Relaxed crystal structures

Ba15WP48 (P1), relaxed in r2SCAN+rVV10:
{"group": "P1", "cell": {"a": 11.947, "b": 11.961, "c": 12.926, "alpha": 67.55, "beta": 111.81, "gamma": 98.52}, "sites": [["W", "1a", 0.1716, 0.8065, 0.0691], ["Ba", "1a", 0.8032, 0.0867, 0.9498], ["Ba", "1a", 0.4075, 0.2085, 0.6933], ["Ba", "1a", 0.609, 0.7946, 0.3023], ["Ba", "1a", 0.7074, 0.4017, 0.556], ["Ba", "1a", 0.2943, 0.6036, 0.4339], ["Ba", "1a", 0.9024, 0.7068, 0.1951], ["Ba", "1a", 0.1018, 0.2957, 0.8135], ["Ba", "1a", 0.7047, 0.407, 0.0556], ["Ba", "1a", 0.2865, 0.5969, 0.9403], ["Ba", "1a", 0.8937, 0.7096, 0.6928], ["Ba", "1a", 0.088, 0.283, 0.307], ["Ba", "1a", 0.2057, 0.9074, 0.5619], ["Ba", "1a", 0.7913, 0.0922, 0.4466], ["Ba", "1a", 0.4038, 0.1986, 0.1893], ["Ba", "1a", 0.5804, 0.7896, 0.7988], ["P", "1a", 0.6474, 0.0955, 0.1747], ["P", "1a", 0.3603, 0.9043, 0.8418], ["P", "1a", 0.59, 0.6378, 0.0709], ["P", "1a", 0.4075, 0.3666, 0.9196], ["P", "1a", 0.3681, 0.1776, 0.937], ["P", "1a", 0.6435, 0.8252, 0.0526], ["P", "1a", 0.1859, 0.8731, 0.8676], ["P", "1a", 0.8359, 0.1358, 0.1912], ["P", "1a", 0.5448, 0.0949, 0.9925], ["P", "1a", 0.473, 0.9065, 0.0177], ["P", "1a", 0.0907, 0.0492, 0.767], ["P", "1a", 0.9173, 0.9582, 0.2458], ["P", "1a", 0.137, 0.5988, 0.6734], ["P", "1a", 0.8648, 0.4061, 0.3282], ["P", "1a", 0.094, 0.129, 0.5835], ["P", "1a", 0.9137, 0.8607, 0.428], ["P", "1a", 0.867, 0.673, 0.444], ["P", "1a", 0.1406, 0.3186, 0.5621], ["P", "1a", 0.6769, 0.3628, 0.3128], ["P", "1a", 0.3231, 0.6426, 0.6838], ["P", "1a", 0.0416, 0.5941, 0.493], ["P", "1a", 0.9679, 0.4049, 0.5106], ["P", "1a", 0.5916, 0.5391, 0.2539], ["P", "1a", 0.4073, 0.4676, 0.7371], ["P", "1a", 0.1174, 0.5926, 0.1576], ["P", "1a", 0.8599, 0.4003, 0.8243], ["P", "1a", 0.1041, 0.1426, 0.0796], ["P", "1a", 0.9588, 0.8554, 0.9565], ["P", "1a", 0.8588, 0.6837, 0.9401], ["P", "1a", 0.1325, 0.3304, 0.0659], ["P", "1a", 0.6719, 0.3596, 0.8091], ["P", "1a", 0.3062, 0.6345, 0.1853], ["P", "1a", 0.0181, 0.5873, 0.9767], ["P", "1a", 0.9507, 0.4016, 0.0056], ["P", "1a", 0.5948, 0.538, 0.7551], ["P", "1a", 0.407, 0.4623, 0.2295], ["P", "1a", 0.6289, 0.0856, 0.6732], ["P", "1a", 0.3862, 0.9008, 0.3112], ["P", "1a", 0.592, 0.6377, 0.5714], ["P", "1a", 0.4019, 0.3698, 0.4113], ["P", "1a", 0.3585, 0.1804, 0.4331], ["P", "1a", 0.6241, 0.8268, 0.5542], ["P", "1a", 0.1954, 0.8826, 0.2132], ["P", "1a", 0.818, 0.1293, 0.6928], ["P", "1a", 0.5306, 0.092, 0.4881], ["P", "1a", 0.4452, 0.9093, 0.4925], ["P", "1a", 0.1088, 0.0154, 0.2585], ["P", "1a", 0.9137, 0.9597, 0.754]]}

Ba15MoP48 (P1), no spin, relaxed in r2SCAN+rVV10:
{"group": "P1", "cell": {"a": 11.932, "b": 11.957, "c": 12.916, "alpha": 67.67, "beta": 111.75, "gamma": 98.5}, "sites": [["Mo", "1a", 0.1727, 0.8119, 0.0711], ["Ba", "1a", 0.8024, 0.087, 0.9491], ["Ba", "1a", 0.4075, 0.2079, 0.694], ["Ba", "1a", 0.6067, 0.7949, 0.3026], ["Ba", "1a", 0.7077, 0.4022, 0.5563], ["Ba", "1a", 0.2942, 0.6029, 0.432], ["Ba", "1a", 0.9021, 0.7063, 0.1947], ["Ba", "1a", 0.1013, 0.2953, 0.8127], ["Ba", "1a", 0.7049, 0.4072, 0.0555], ["Ba", "1a", 0.2866, 0.5959, 0.9395], ["Ba", "1a", 0.8953, 0.7103, 0.6929], ["Ba", "1a", 0.0886, 0.2843, 0.3069], ["Ba", "1a", 0.206, 0.9065, 0.5626], ["Ba", "1a", 0.7916, 0.0921, 0.4469], ["Ba", "1a", 0.4042, 0.2017, 0.1895], ["Ba", "1a", 0.5812, 0.7897, 0.7998], ["P", "1a", 0.6475, 0.0958, 0.1749], ["P", "1a", 0.3597, 0.9039, 0.8418], ["P", "1a", 0.5897, 0.6376, 0.0716], ["P", "1a", 0.4076, 0.3671, 0.9193], ["P", "1a", 0.3682, 0.178, 0.9377], ["P", "1a", 0.6422, 0.825, 0.0539], ["P", "1a", 0.1837, 0.8708, 0.8652], ["P", "1a", 0.8363, 0.1355, 0.1913], ["P", "1a", 0.5446, 0.095, 0.9928], ["P", "1a", 0.4711, 0.907, 0.0175], ["P", "1a", 0.0911, 0.0479, 0.7672], ["P", "1a", 0.9161, 0.9573, 0.2448], ["P", "1a", 0.1366, 0.5985, 0.6725], ["P", "1a", 0.8648, 0.4055, 0.3281], ["P", "1a", 0.0944, 0.1288, 0.5836], ["P", "1a", 0.9135, 0.8605, 0.4272], ["P", "1a", 0.8665, 0.6729, 0.4434], ["P", "1a", 0.1406, 0.3186, 0.5622], ["P", "1a", 0.6767, 0.3627, 0.3127], ["P", "1a", 0.3228, 0.6423, 0.6823], ["P", "1a", 0.0413, 0.5937, 0.4922], ["P", "1a", 0.9675, 0.4046, 0.5104], ["P", "1a", 0.5922, 0.5391, 0.2549], ["P", "1a", 0.4072, 0.4673, 0.7366], ["P", "1a", 0.1204, 0.5962, 0.1561], ["P", "1a", 0.8606, 0.4009, 0.8249], ["P", "1a", 0.1036, 0.1428, 0.0781], ["P", "1a", 0.9584, 0.857, 0.9558], ["P", "1a", 0.8604, 0.6848, 0.94], ["P", "1a", 0.133, 0.33, 0.0656], ["P", "1a", 0.6724, 0.3598, 0.8094], ["P", "1a", 0.3082, 0.638, 0.1794], ["P", "1a", 0.0197, 0.588, 0.9765], ["P", "1a", 0.9517, 0.4025, 0.0063], ["P", "1a", 0.5947, 0.538, 0.755], ["P", "1a", 0.407, 0.4633, 0.2323], ["P", "1a", 0.629, 0.086, 0.6733], ["P", "1a", 0.3835, 0.905, 0.3105], ["P", "1a", 0.5923, 0.6378, 0.5715], ["P", "1a", 0.403, 0.3688, 0.4141], ["P", "1a", 0.3584, 0.1799, 0.4339], ["P", "1a", 0.6256, 0.8264, 0.5554], ["P", "1a", 0.1906, 0.8794, 0.2222], ["P", "1a", 0.8181, 0.1304, 0.6925], ["P", "1a", 0.5308, 0.0918, 0.4885], ["P", "1a", 0.4466, 0.9086, 0.4938], ["P", "1a", 0.1077, 0.0167, 0.2568], ["P", "1a", 0.9131, 0.9603, 0.754]]}
